Relaxed structures from a DFT study of interstitial H in amorphous Ga2O3

They can include metastable forms and reference structures, such as a clean host or a free molecule. Learned potentials proposed many of the starting structures, and made any amorphous part.

A periodic cell (Ga72HO108, charge +1), relaxed in r2SCAN:
181
Lattice="12.7443 0 0 0 12.7443 0 0 0 12.7443" pbc="T T T"
O 3.453 11.152 0.239
Ga 7.891 12.058 0.234
O 4.121 3.88 0.349
O 11.243 4.026 0.637
O 8.932 10.523 0.631
Ga 1.698 10.68 0.629
O 0.964 12.395 0.562
O 9.74 7.76 0.658
O 6.237 11.279 0.725
O 1.537 5.2 0.809
Ga 8.011 7.061 0.752
Ga 11.839 12.316 0.792
O 7.621 5.301 0.904
O 5.114 6.356 0.899
Ga 8.413 3.651 1.134
Ga 5.775 4.535 1.055
Ga 5.981 9.474 1.072
H 10.832 4.753 1.192
Ga 2.215 1.083 1.27
O 1.111 2.571 1.342
O 12.636 7.463 1.292
O 8.318 0.549 1.54
O 6.73 2.91 1.479
O 11.216 1.107 1.603
Ga 2.677 3.907 1.628
Ga 12.097 2.744 1.69
O 11.537 10.671 1.671
Ga 4.563 11.746 1.677
O 7.07 8.262 1.85
Ga 10.91 7.318 1.981
O 3.019 7.656 2.034
Ga 1.452 6.616 2.086
O 3.355 2.366 2.32
O 1.521 9.941 2.308
Ga 9.703 10.367 2.333
O 10.283 5.704 2.402
O 4.712 10.044 2.426
Ga 6.906 1.373 2.476
O 9.381 3.058 2.539
O 5.384 0.348 2.563
O 2.828 12.627 2.649
Ga 4.469 6.498 2.688
Ga 9.612 1.119 2.938
O 5.522 4.937 2.955
O 2.869 5.301 2.973
Ga 3.13 9.24 2.96
O 10.617 8.76 3.118
Ga 12.598 10.176 3.146
O 12.097 3.744 3.275
Ga 4.191 1.375 3.544
Ga 10.32 4.295 3.536
O 8.115 10.107 3.529
O 10.01 11.928 3.526
O 0.127 11.911 3.701
Ga 6.976 8.591 3.783
O 0.789 6.614 3.882
O 5.292 7.724 3.894
O 7.946 1.111 3.987
O 8.314 7.312 4.217
O 10.76 1.694 4.331
O 5.694 2.229 4.31
Ga 1.745 12.706 4.27
Ga 5.618 4.046 4.535
Ga 11.641 0.158 4.67
Ga 0.025 2.847 4.739
O 3.014 9.114 4.73
Ga 2.122 5.469 4.754
Ga 9.85 8.23 4.764
O 12.624 9.408 4.854
Ga 8.898 11.234 4.865
O 3.111 1.281 5.038
O 1.708 3.665 4.98
O 0.504 1.138 5.119
O 9.425 4.581 5.114
Ga 0.032 7.446 5.357
Ga 6.816 0.994 5.457
Ga 8.131 5.919 5.468
O 2.566 11.597 5.46
O 3.275 6.679 5.621
Ga 4.486 8.194 5.607
O 9.9 9.852 5.582
O 6.654 4.957 5.739
O 10.979 7.095 5.725
O 6.366 9.361 5.733
O 4.245 4.206 5.797
O 5.375 12.44 5.83
O 7.866 12.126 6.045
Ga 1.974 9.937 6.116
Ga 3.001 2.876 6.161
O 11.926 3.653 6.177
O 10.988 12.092 6.225
O 0.991 5.834 6.449
Ga 11.617 10.277 6.366
Ga 3.673 0.052 6.489
Ga 10.139 3.667 6.582
Ga 6.435 11.059 6.56
O 5.594 7.193 6.83
O 8.482 7.177 6.809
O 1.015 8.272 6.755
O 6.963 2.07 6.943
Ga 5.114 5.39 7.069
O 3.431 9.203 7.177
O 0.532 10.817 7.156
O 9.764 2.041 7.256
Ga 0.451 4.328 7.33
Ga 2.407 6.949 7.276
Ga 7.05 8.298 7.319
O 3.993 1.736 7.357
Ga 10.173 6.962 7.645
Ga 10.738 0.475 7.68
O 1.99 3.362 7.684
O 11.15 9.016 7.714
O 9.693 4.977 7.832
O 8.133 9.941 7.899
O 2.84 11.996 8.036
O 3.577 5.756 8.156
O 5.648 10.826 8.226
O 12.44 0.806 8.339
Ga 8.157 1.495 8.268
Ga 5.476 2.327 8.252
O 5.776 4.185 8.41
O 11.867 6.583 8.444
Ga 0.034 8.218 8.391
Ga 0.948 12.105 8.43
Ga 3.849 10.46 8.474
O 9.266 0.101 8.77
O 12.398 3.93 8.939
Ga 9.78 9.711 8.924
O 6.416 0.941 9.105
O 1.82 7.34 9.068
O 6.608 8.312 9.201
O 9.531 7.749 9.283
Ga 2.621 3.107 9.411
Ga 8.927 4.445 9.424
O 10.965 11.163 9.415
Ga 7.055 10.13 9.499
O 8.193 2.784 9.652
Ga 12.54 2.175 9.793
O 0.417 9.316 9.771
Ga 11.801 5.455 9.883
O 7.614 5.609 9.929
Ga 3.093 6.121 9.93
O 1.597 1.677 9.954
O 4.285 2.652 10.014
Ga 7.914 7.394 10.118
O 3.506 9.644 10.096
Ga 5.973 4.757 10.176
O 1.023 11.827 10.31
Ga 5.682 0.04 10.475
O 2.183 4.593 10.491
Ga 1.998 8.692 10.53
O 8.739 10.072 10.495
O 3.935 12.206 10.511
Ga 10.038 12.655 10.53
O 10.899 1.679 10.555
O 10.281 4.756 10.637
O 4.848 6.113 10.684
Ga 12.192 10.652 10.747
O 6.17 11.027 10.85
Ga 2.343 0.292 10.961
O 12.664 6.33 11.322
O 8.397 0.247 11.437
Ga 7.572 2.123 11.371
O 12.619 3.343 11.43
O 2.708 7.243 11.501
Ga 4.439 10.517 11.464
O 6.275 3.648 11.602
O 11.207 9.127 11.601
Ga 10.71 3.227 11.686
O 11.25 11.931 11.848
O 5.976 1.163 11.925
Ga 4.595 2.505 11.906
Ga 0.927 4.79 11.885
O 7.825 7.948 11.862
Ga 9.374 9.203 12.074
Ga 4.425 7.174 12.183
O 1.101 9.403 12.173
O 8.976 2.904 12.321
Ga 12.496 8.001 12.257
O 3.081 1.292 12.373
O 5.006 8.92 12.361

A periodic cell (Ga72HO108, charge +1), relaxed in HSE06:
181
Lattice="12.7443 0 0 0 12.7443 0 0 0 12.7443" pbc="T T T"
O 3.462 11.151 0.241
Ga 7.905 12.05 0.228
O 4.138 3.863 0.36
O 11.218 3.98 0.647
O 8.94 10.512 0.634
Ga 1.709 10.676 0.633
O 0.964 12.38 0.577
Ga 8.01 7.042 0.734
O 9.735 7.736 0.651
O 6.253 11.266 0.726
O 1.544 5.206 0.806
Ga 11.842 12.299 0.801
O 7.602 5.289 0.902
O 5.085 6.349 0.909
Ga 8.395 3.633 1.113
Ga 5.762 4.539 1.096
Ga 5.98 9.465 1.071
H 10.832 4.719 1.199
Ga 2.209 1.087 1.267
O 1.1 2.567 1.314
O 12.629 7.45 1.296
O 8.301 0.55 1.53
O 6.713 2.913 1.482
O 11.215 1.079 1.617
Ga 2.675 3.913 1.618
Ga 12.092 2.71 1.69
O 11.542 10.661 1.689
Ga 4.582 11.74 1.661
O 7.066 8.241 1.83
Ga 10.9 7.296 1.975
Ga 1.447 6.615 2.095
O 3.006 7.662 2.07
O 3.319 2.378 2.333
O 1.534 9.954 2.318
Ga 9.705 10.345 2.337
O 10.301 5.672 2.383
O 4.71 10.044 2.413
O 5.352 0.368 2.536
Ga 6.885 1.367 2.457
O 9.345 3.045 2.529
Ga 4.454 6.503 2.696
O 2.808 12.652 2.664
Ga 9.578 1.1 2.937
O 5.508 4.945 2.976
O 2.859 5.306 2.971
Ga 3.137 9.25 2.978
O 10.587 8.732 3.107
Ga 12.613 10.188 3.152
O 12.08 3.706 3.274
Ga 4.164 1.381 3.541
Ga 10.303 4.262 3.518
O 8.103 10.072 3.529
O 9.974 11.906 3.513
O 0.113 11.91 3.725
Ga 6.986 8.553 3.756
O 0.787 6.615 3.893
O 5.296 7.73 3.889
O 7.901 1.088 3.97
O 8.319 7.298 4.23
O 10.694 1.675 4.329
O 5.667 2.228 4.316
Ga 1.731 12.717 4.269
Ga 5.624 4.042 4.546
Ga 11.625 0.179 4.66
Ga 0.067 2.889 4.739
O 3.052 9.157 4.749
Ga 2.13 5.495 4.76
Ga 9.851 8.231 4.767
O 12.6 9.399 4.843
Ga 8.874 11.21 4.851
O 3.101 1.297 5.05
O 1.73 3.695 5.001
O 0.485 1.167 5.067
O 9.446 4.582 5.108
Ga 0.032 7.458 5.361
Ga 6.795 0.98 5.45
Ga 8.145 5.908 5.479
O 2.539 11.621 5.473
O 3.269 6.711 5.616
Ga 4.509 8.205 5.611
O 9.902 9.855 5.575
O 6.674 4.94 5.741
O 10.983 7.109 5.735
O 4.254 4.226 5.804
O 6.345 9.355 5.759
O 5.358 12.433 5.83
O 7.842 12.102 6.023
Ga 1.997 9.953 6.141
Ga 3.025 2.889 6.174
O 11.95 3.657 6.178
O 11.013 12.101 6.223
Ga 11.622 10.283 6.358
Ga 3.663 0.063 6.488
O 1.002 5.85 6.462
Ga 10.164 3.675 6.573
Ga 6.413 11.054 6.561
O 5.607 7.181 6.819
O 8.487 7.174 6.81
O 1.016 8.286 6.752
O 6.958 2.034 6.948
Ga 5.123 5.391 7.077
O 9.779 2.054 7.245
O 3.434 9.215 7.197
O 0.535 10.811 7.167
Ga 0.476 4.335 7.329
Ga 2.414 6.972 7.276
Ga 7.055 8.296 7.314
O 4.009 1.739 7.355
Ga 10.183 6.966 7.643
Ga 10.751 0.492 7.665
O 2.01 3.369 7.694
O 11.155 9.036 7.714
O 9.708 4.983 7.82
O 8.131 9.939 7.907
O 2.837 12.001 8.035
O 3.588 5.786 8.152
O 5.648 10.841 8.235
O 12.444 0.807 8.346
Ga 8.175 1.504 8.258
Ga 5.482 2.319 8.266
O 5.763 4.178 8.415
Ga 0.035 8.235 8.39
Ga 0.946 12.104 8.434
O 11.869 6.603 8.46
Ga 3.851 10.476 8.488
O 9.292 0.125 8.766
O 12.41 3.942 8.928
Ga 9.773 9.711 8.923
O 6.438 0.969 9.146
O 1.829 7.358 9.065
O 6.612 8.308 9.191
O 9.533 7.754 9.271
Ga 2.621 3.11 9.425
Ga 8.938 4.456 9.409
O 10.946 11.158 9.438
Ga 7.052 10.123 9.498
O 8.222 2.793 9.633
Ga 12.54 2.193 9.795
O 0.408 9.308 9.792
Ga 11.815 5.458 9.885
O 7.621 5.614 9.907
Ga 3.105 6.132 9.922
O 1.588 1.693 9.974
O 4.273 2.628 10.018
Ga 7.922 7.398 10.104
O 3.497 9.658 10.103
Ga 5.988 4.762 10.171
O 1.024 11.832 10.309
Ga 5.68 0.037 10.479
O 2.196 4.607 10.488
Ga 1.999 8.693 10.532
O 8.727 10.04 10.497
O 3.936 12.206 10.511
Ga 10.054 12.666 10.53
O 10.918 1.687 10.572
O 10.286 4.765 10.623
O 4.857 6.106 10.685
Ga 12.183 10.652 10.75
O 6.163 11.024 10.845
Ga 2.348 0.299 10.955
Ga 7.571 2.115 11.335
O 12.672 6.342 11.322
O 8.412 0.238 11.435
O 12.608 3.395 11.408
O 2.727 7.247 11.487
Ga 4.441 10.513 11.465
O 6.28 3.621 11.56
O 11.21 9.13 11.625
Ga 10.702 3.241 11.678
O 5.984 1.154 11.926
Ga 4.611 2.499 11.903
Ga 0.94 4.81 11.878
O 7.836 7.925 11.851
O 11.262 11.935 11.853
Ga 9.375 9.191 12.075
Ga 4.436 7.168 12.177
O 1.117 9.388 12.188
O 8.962 2.907 12.298
Ga 12.502 8.005 12.265
O 3.085 1.282 12.376
O 5.01 8.914 12.361

A periodic cell (Ga72HO108, net moment 1 μB), relaxed in r2SCAN:
181
Lattice="12.7443 0 0 0 12.7443 0 0 0 12.7443" pbc="T T T"
O 3.418 11.136 0.23
Ga 7.877 12.055 0.203
O 4.239 3.783 0.484
O 10.778 3.851 0.65
O 8.896 10.505 0.643
O 0.898 12.353 0.556
O 9.818 7.778 0.71
Ga 1.67 10.671 0.664
O 6.223 11.304 0.746
O 7.737 5.292 0.801
Ga 8.099 7.06 0.793
Ga 11.774 12.286 0.805
O 0.81 2.502 0.883
O 1.594 5.234 0.905
O 5.15 6.314 0.891
Ga 8.7 3.677 1.016
Ga 5.944 4.536 1.061
Ga 6.002 9.51 1.133
Ga 2.003 1.152 1.203
O 12.645 7.478 1.348
O 6.868 2.946 1.359
O 8.293 0.522 1.512
Ga 11.905 2.725 1.546
Ga 4.521 11.813 1.623
O 11.137 1.008 1.698
Ga 2.83 4.054 1.663
O 11.513 10.629 1.663
O 7.073 8.242 1.87
O 3.086 7.697 2.028
Ga 1.493 6.716 2.124
Ga 10.918 7.24 2.082
O 5.22 0.611 2.268
O 1.509 9.926 2.346
Ga 9.675 10.345 2.347
Ga 6.88 1.434 2.365
O 2.831 2.453 2.471
O 4.702 10.134 2.452
O 9.203 2.988 2.637
O 9.92 5.808 2.606
O 2.76 12.688 2.591
Ga 4.573 6.528 2.69
Ga 9.528 1.074 2.961
O 5.666 4.974 2.961
O 3.038 5.355 3.039
Ga 3.151 9.273 2.99
O 12.013 3.713 3.166
O 10.593 8.788 3.151
Ga 12.545 10.113 3.16
Ga 4.049 1.481 3.419
Ga 10.228 4.24 3.484
H 11.552 6.349 3.5
O 8.068 10.116 3.549
O 9.971 11.889 3.542
O 0.08 11.837 3.744
Ga 6.992 8.589 3.819
O 7.787 0.983 3.921
O 0.954 6.649 3.94
O 5.302 7.764 3.921
O 5.587 2.253 4.237
Ga 1.704 12.691 4.209
O 8.293 7.339 4.321
O 10.622 1.656 4.386
Ga 5.636 4.059 4.532
Ga 11.594 0.163 4.626
Ga 0.045 2.904 4.616
Ga 2.258 5.48 4.801
Ga 9.878 8.198 4.804
O 3.022 9.108 4.756
O 12.622 9.347 4.88
Ga 8.878 11.21 4.896
O 0.467 1.179 4.955
O 3.089 1.276 5.003
O 1.702 3.706 4.995
O 9.385 4.54 5.112
Ga 6.726 0.957 5.411
Ga 0.062 7.405 5.406
O 2.523 11.596 5.421
Ga 8.144 5.895 5.523
O 9.881 9.826 5.623
O 3.335 6.711 5.712
Ga 4.516 8.246 5.668
O 4.199 4.239 5.752
O 6.627 4.968 5.771
O 11.001 7.08 5.803
O 6.343 9.362 5.79
O 5.35 12.384 5.807
Ga 3.003 2.857 6.142
O 11.93 3.677 6.061
Ga 1.966 9.935 6.126
O 7.856 12.126 6.074
O 10.995 12.069 6.205
Ga 3.645 0.034 6.43
Ga 11.615 10.249 6.373
Ga 10.161 3.635 6.532
O 1.015 5.844 6.471
Ga 6.441 11.055 6.613
O 1.02 8.267 6.816
O 6.914 2.041 6.891
O 8.488 7.144 6.879
O 5.6 7.206 6.89
Ga 5.078 5.41 7.057
O 0.527 10.814 7.14
O 9.772 2.026 7.237
Ga 0.453 4.292 7.249
O 3.439 9.249 7.2
O 3.997 1.713 7.302
Ga 2.404 6.966 7.33
Ga 7.072 8.282 7.365
Ga 10.723 0.445 7.646
O 1.997 3.35 7.686
Ga 10.197 6.901 7.707
O 11.166 9.006 7.748
O 9.687 4.951 7.775
O 8.118 9.944 7.919
O 2.82 12.01 8.011
Ga 8.141 1.485 8.194
Ga 5.445 2.308 8.244
O 3.56 5.747 8.19
O 12.439 0.789 8.284
O 5.641 10.859 8.276
O 5.702 4.165 8.389
Ga 0.935 12.083 8.417
Ga 0.017 8.178 8.458
Ga 3.834 10.498 8.516
O 11.88 6.534 8.559
O 9.258 0.113 8.756
O 12.299 3.844 8.779
Ga 9.779 9.702 8.93
O 6.397 0.931 9.087
O 1.835 7.346 9.127
O 9.535 7.761 9.302
O 6.619 8.318 9.252
Ga 2.582 3.136 9.438
Ga 8.899 4.435 9.355
O 10.958 11.178 9.396
O 8.13 2.788 9.549
Ga 7.057 10.13 9.538
Ga 12.49 2.174 9.677
O 7.586 5.621 9.834
O 0.439 9.352 9.77
O 1.517 1.756 10.046
O 4.216 2.561 10.001
Ga 11.867 5.302 9.982
Ga 3.117 6.147 9.966
Ga 5.963 4.782 10.126
Ga 7.935 7.381 10.145
O 3.501 9.626 10.121
O 1.003 11.861 10.298
Ga 5.636 0.016 10.435
O 8.742 10.084 10.506
O 3.889 12.189 10.49
Ga 10.017 12.662 10.521
O 10.948 1.69 10.576
O 2.236 4.614 10.564
O 10.197 4.79 10.582
Ga 1.982 8.687 10.585
O 4.877 6.15 10.685
Ga 12.179 10.67 10.736
O 6.144 11.024 10.876
Ga 2.319 0.322 10.962
O 12.492 3.76 11.236
Ga 7.48 2.107 11.275
O 8.357 0.201 11.382
O 12.715 6.422 11.365
O 6.2 3.63 11.509
Ga 4.425 10.498 11.489
Ga 10.632 3.258 11.642
O 2.745 7.251 11.555
O 11.203 9.153 11.593
O 11.212 11.93 11.841
O 5.937 1.135 11.885
Ga 4.582 2.486 11.9
O 7.892 7.932 11.888
Ga 0.979 4.903 11.959
Ga 9.389 9.211 12.088
O 8.872 2.837 12.154
Ga 4.475 7.192 12.203
O 1.089 9.394 12.206
Ga 12.453 8.025 12.313
O 3.073 1.275 12.402
O 5.043 8.931 12.41

A periodic cell (Ga72HO108, net moment 1 μB), relaxed in HSE06:
181
Lattice="12.7443 0 0 0 12.7443 0 0 0 12.7443" pbc="T T T"
O 3.434 11.139 0.232
Ga 7.894 12.047 0.202
O 4.257 3.791 0.473
O 8.91 10.498 0.645
O 0.903 12.338 0.566
O 10.761 3.81 0.654
O 9.814 7.754 0.696
Ga 1.686 10.668 0.663
O 6.241 11.287 0.741
O 7.73 5.279 0.814
Ga 8.099 7.043 0.771
Ga 11.782 12.276 0.811
O 0.79 2.474 0.904
O 1.607 5.23 0.898
O 5.134 6.315 0.898
Ga 8.684 3.65 1.004
Ga 5.941 4.541 1.093
Ga 6.001 9.496 1.123
Ga 2.004 1.152 1.201
O 6.855 2.944 1.366
O 12.642 7.461 1.35
O 8.278 0.518 1.512
Ga 11.889 2.694 1.556
Ga 4.553 11.802 1.609
O 11.125 0.983 1.709
Ga 2.855 4.067 1.655
O 11.521 10.627 1.681
O 7.075 8.226 1.848
Ga 1.488 6.705 2.131
Ga 10.915 7.246 2.071
O 3.072 7.699 2.053
O 5.21 0.597 2.28
Ga 6.865 1.426 2.357
O 2.85 2.466 2.449
O 1.524 9.94 2.351
O 4.704 10.125 2.434
Ga 9.678 10.336 2.35
O 9.187 2.978 2.63
O 9.95 5.795 2.609
O 2.743 12.715 2.608
Ga 4.561 6.535 2.692
Ga 9.505 1.057 2.963
O 5.645 4.976 2.971
O 3.03 5.362 3.036
Ga 3.157 9.277 2.999
O 10.562 8.775 3.138
O 11.995 3.683 3.173
Ga 12.565 10.131 3.163
Ga 4.031 1.477 3.419
Ga 10.217 4.215 3.481
H 11.437 6.336 3.541
O 8.055 10.087 3.547
O 9.943 11.871 3.537
Ga 7.005 8.553 3.786
O 0.072 11.841 3.765
O 7.758 0.981 3.914
O 0.943 6.646 3.943
O 5.308 7.768 3.913
O 5.565 2.253 4.242
Ga 1.691 12.705 4.213
O 8.3 7.327 4.333
O 10.577 1.636 4.387
Ga 5.636 4.054 4.538
Ga 11.584 0.175 4.623
Ga 0.075 2.934 4.618
Ga 2.253 5.502 4.801
Ga 9.883 8.198 4.8
O 3.055 9.146 4.768
O 0.451 1.201 4.918
O 12.595 9.34 4.864
Ga 8.857 11.183 4.885
O 3.078 1.296 5.013
O 1.719 3.728 5.004
O 9.399 4.539 5.114
Ga 6.712 0.947 5.407
Ga 0.059 7.414 5.401
O 2.504 11.619 5.433
Ga 8.153 5.885 5.533
O 9.883 9.825 5.616
O 3.322 6.736 5.702
Ga 4.531 8.251 5.668
O 4.208 4.255 5.758
O 6.642 4.951 5.769
O 11.002 7.095 5.815
O 6.326 9.357 5.817
O 5.334 12.385 5.809
O 11.949 3.671 6.072
Ga 1.99 9.95 6.146
O 7.833 12.102 6.051
Ga 3.019 2.873 6.151
O 11.016 12.072 6.207
Ga 3.636 0.049 6.43
Ga 11.62 10.251 6.364
Ga 10.179 3.642 6.532
O 1.017 5.852 6.479
Ga 6.417 11.053 6.609
O 1.019 8.277 6.806
O 6.908 2.006 6.901
O 8.488 7.136 6.884
O 5.609 7.191 6.874
Ga 5.087 5.407 7.061
O 0.533 10.806 7.147
O 9.782 2.035 7.229
O 3.444 9.262 7.213
O 4.007 1.719 7.302
Ga 0.468 4.299 7.256
Ga 2.404 6.977 7.324
Ga 7.074 8.28 7.356
Ga 10.729 0.455 7.635
O 2.009 3.358 7.69
Ga 10.206 6.905 7.704
O 11.171 9.025 7.749
O 9.704 4.956 7.772
O 8.118 9.942 7.925
O 2.819 12.016 8.009
Ga 8.157 1.498 8.191
O 3.568 5.769 8.183
O 12.438 0.787 8.289
Ga 5.447 2.304 8.256
O 5.642 10.877 8.282
O 5.695 4.161 8.391
Ga 0.935 12.083 8.416
Ga 0.018 8.192 8.453
Ga 3.838 10.512 8.524
O 11.883 6.55 8.57
O 9.276 0.134 8.754
O 12.322 3.855 8.789
Ga 9.772 9.702 8.928
O 6.415 0.967 9.137
O 1.845 7.363 9.117
O 6.623 8.316 9.237
Ga 8.91 4.447 9.349
O 9.539 7.763 9.29
Ga 2.576 3.14 9.446
O 10.937 11.174 9.418
O 8.152 2.802 9.532
Ga 7.055 10.125 9.533
Ga 12.489 2.18 9.674
O 7.593 5.626 9.825
O 0.427 9.341 9.791
O 1.509 1.764 10.046
O 4.203 2.556 10.003
Ga 11.873 5.312 9.988
Ga 3.123 6.154 9.954
Ga 5.975 4.785 10.12
Ga 7.942 7.388 10.128
O 3.491 9.643 10.124
O 1.002 11.864 10.293
Ga 5.632 0.015 10.444
O 8.731 10.053 10.508
O 3.888 12.193 10.491
Ga 10.028 12.672 10.523
O 10.959 1.698 10.581
O 2.236 4.627 10.554
O 10.206 4.791 10.577
Ga 1.984 8.688 10.582
O 4.88 6.141 10.682
Ga 12.169 10.672 10.737
O 6.134 11.021 10.866
Ga 2.319 0.33 10.952
Ga 7.475 2.102 11.243
O 12.49 3.782 11.245
O 8.369 0.191 11.384
O 12.725 6.434 11.365
O 6.202 3.607 11.47
O 2.761 7.253 11.537
Ga 4.426 10.494 11.487
Ga 10.629 3.263 11.639
O 11.212 9.162 11.622
O 11.226 11.94 11.843
O 5.938 1.131 11.89
Ga 4.591 2.485 11.893
O 7.901 7.914 11.876
Ga 0.986 4.92 11.953
O 8.859 2.838 12.132
Ga 9.392 9.2 12.088
Ga 4.483 7.184 12.194
O 1.113 9.377 12.22
Ga 12.467 8.031 12.319
O 3.064 1.28 12.395
O 5.042 8.925 12.404

A periodic cell (Ga72HO108, charge -1), relaxed in r2SCAN:
181
Lattice="12.7443 0 0 0 12.7443 0 0 0 12.7443" pbc="T T T"
Ga 8.01 12.03 0.209
O 4.151 3.929 0.295
O 3.562 11.18 0.292
O 7.635 5.187 0.596
O 10.182 7.571 0.586
O 0.969 12.485 0.629
O 10.812 3.882 0.657
O 9.022 10.478 0.658
Ga 1.762 10.801 0.663
O 6.424 11.138 0.708
O 1.571 5.229 0.801
O 5.157 6.355 0.888
Ga 11.844 12.342 0.861
Ga 8.556 3.608 0.982
Ga 5.853 4.519 1.001
Ga 8.396 6.819 0.953
Ga 6.191 9.301 1.005
Ga 2.165 1.168 1.282
O 6.752 2.871 1.346
O 12.681 7.452 1.353
O 8.337 0.52 1.529
O 1.041 2.651 1.474
Ga 11.971 2.852 1.609
Ga 2.724 3.961 1.609
Ga 4.833 11.63 1.603
O 11.213 1.109 1.698
O 11.578 10.681 1.726
O 7.292 8.143 1.866
O 3.103 7.683 1.999
Ga 1.51 6.686 2.067
O 3.41 2.408 2.238
Ga 10.982 7.129 2.31
O 1.627 10.003 2.329
Ga 6.91 1.407 2.422
O 9.499 5.918 2.377
O 4.878 9.946 2.392
Ga 9.722 10.376 2.386
O 5.386 0.336 2.486
O 9.13 3.026 2.618
O 2.756 0.004 2.708
Ga 4.55 6.492 2.668
O 5.644 4.938 2.919
Ga 9.581 1.138 2.954
O 2.987 5.313 2.96
Ga 3.237 9.246 2.957
O 10.415 8.768 3.092
Ga 12.678 10.184 3.145
O 11.853 3.885 3.207
Ga 10.047 4.445 3.35
Ga 4.127 1.317 3.465
O 8.016 10.186 3.538
H 11.585 6.48 3.61
O 9.988 11.94 3.557
Ga 6.991 8.61 3.763
O 0.107 11.887 3.793
O 1.074 6.748 3.93
O 5.332 7.711 3.909
O 7.869 1.001 3.967
Ga 1.69 0.033 4.275
O 5.64 2.207 4.255
O 10.689 1.725 4.367
O 8.253 7.407 4.42
Ga 5.591 4.027 4.489
Ga 12.639 2.96 4.614
Ga 11.603 0.195 4.657
O 3.104 9.179 4.738
Ga 2.248 5.487 4.757
Ga 9.86 8.258 4.801
O 12.537 9.35 4.804
O 1.63 3.721 4.899
Ga 8.834 11.265 4.874
O 0.443 1.256 5.008
O 3.089 1.313 5.018
O 9.349 4.646 5.078
Ga 0.022 7.406 5.323
Ga 6.741 0.973 5.429
Ga 8.056 5.942 5.546
O 2.515 11.644 5.462
Ga 4.541 8.244 5.65
O 9.85 9.889 5.611
O 4.149 4.238 5.694
O 6.56 4.973 5.733
O 3.349 6.711 5.699
O 10.956 7.154 5.841
O 6.306 9.367 5.814
O 5.322 12.421 5.833
Ga 2.929 2.883 6.085
O 11.883 3.697 6.139
Ga 1.994 9.961 6.126
O 7.816 12.129 6.098
O 10.978 12.119 6.217
Ga 11.587 10.289 6.348
O 0.988 5.859 6.436
Ga 3.627 0.075 6.488
Ga 10.092 3.686 6.492
Ga 6.383 11.061 6.607
O 0.999 8.297 6.735
O 6.905 2.055 6.911
O 5.581 7.215 6.92
Ga 5.024 5.42 7.026
O 8.415 7.097 6.969
O 0.507 10.842 7.105
O 9.721 2.061 7.192
O 3.41 9.245 7.214
O 3.965 1.769 7.312
Ga 0.415 4.346 7.282
Ga 2.373 6.984 7.295
Ga 7.044 8.287 7.42
Ga 10.724 0.529 7.639
O 1.957 3.383 7.618
Ga 10.164 6.958 7.683
O 11.143 9.07 7.747
O 9.716 4.954 7.82
O 8.118 9.921 7.96
O 2.801 12.012 8.04
Ga 8.132 1.463 8.198
Ga 5.433 2.338 8.248
O 3.512 5.74 8.17
O 12.426 0.836 8.287
O 5.616 10.833 8.281
O 5.712 4.206 8.363
Ga 0.029 8.251 8.4
Ga 0.892 12.098 8.419
O 11.868 6.6 8.476
Ga 3.801 10.487 8.537
O 9.279 0.106 8.734
O 12.414 3.92 8.921
Ga 9.804 9.72 8.991
O 6.38 0.936 9.094
O 1.788 7.367 9.092
O 9.561 7.753 9.342
O 6.633 8.293 9.331
Ga 2.592 3.177 9.351
Ga 8.891 4.417 9.382
O 10.98 11.157 9.532
O 8.138 2.767 9.55
Ga 7.045 10.12 9.55
O 0.466 9.424 9.694
Ga 12.53 2.175 9.778
O 1.585 1.746 9.905
Ga 11.76 5.403 9.86
O 7.602 5.619 9.896
Ga 3.042 6.183 9.943
O 4.223 2.62 9.955
Ga 5.943 4.805 10.117
O 3.481 9.612 10.138
Ga 7.97 7.381 10.23
O 0.971 11.952 10.29
Ga 5.615 0.013 10.436
O 10.916 1.647 10.531
O 2.155 4.63 10.484
O 8.709 10.061 10.542
O 3.874 12.185 10.502
Ga 10.079 12.618 10.522
O 10.243 4.691 10.595
O 4.8 6.131 10.677
Ga 1.899 8.761 10.66
Ga 2.321 0.363 10.914
Ga 12.298 10.634 10.89
O 6.122 11.026 10.864
Ga 7.477 2.075 11.255
O 8.393 0.156 11.369
O 6.214 3.593 11.448
O 12.552 6.245 11.35
O 12.604 3.338 11.466
O 11.21 9.086 11.524
Ga 4.425 10.475 11.485
O 2.671 7.293 11.551
Ga 10.67 3.172 11.691
O 5.912 1.127 11.886
Ga 4.565 2.524 11.86
Ga 0.915 4.777 11.896
O 11.261 11.928 11.927
O 8.061 7.842 12.017
Ga 9.419 9.204 12.08
O 1.061 9.768 12.093
O 8.895 2.739 12.175
Ga 4.403 7.163 12.204
O 3.007 1.365 12.344
O 5.088 8.88 12.343
Ga 11.889 7.64 12.423
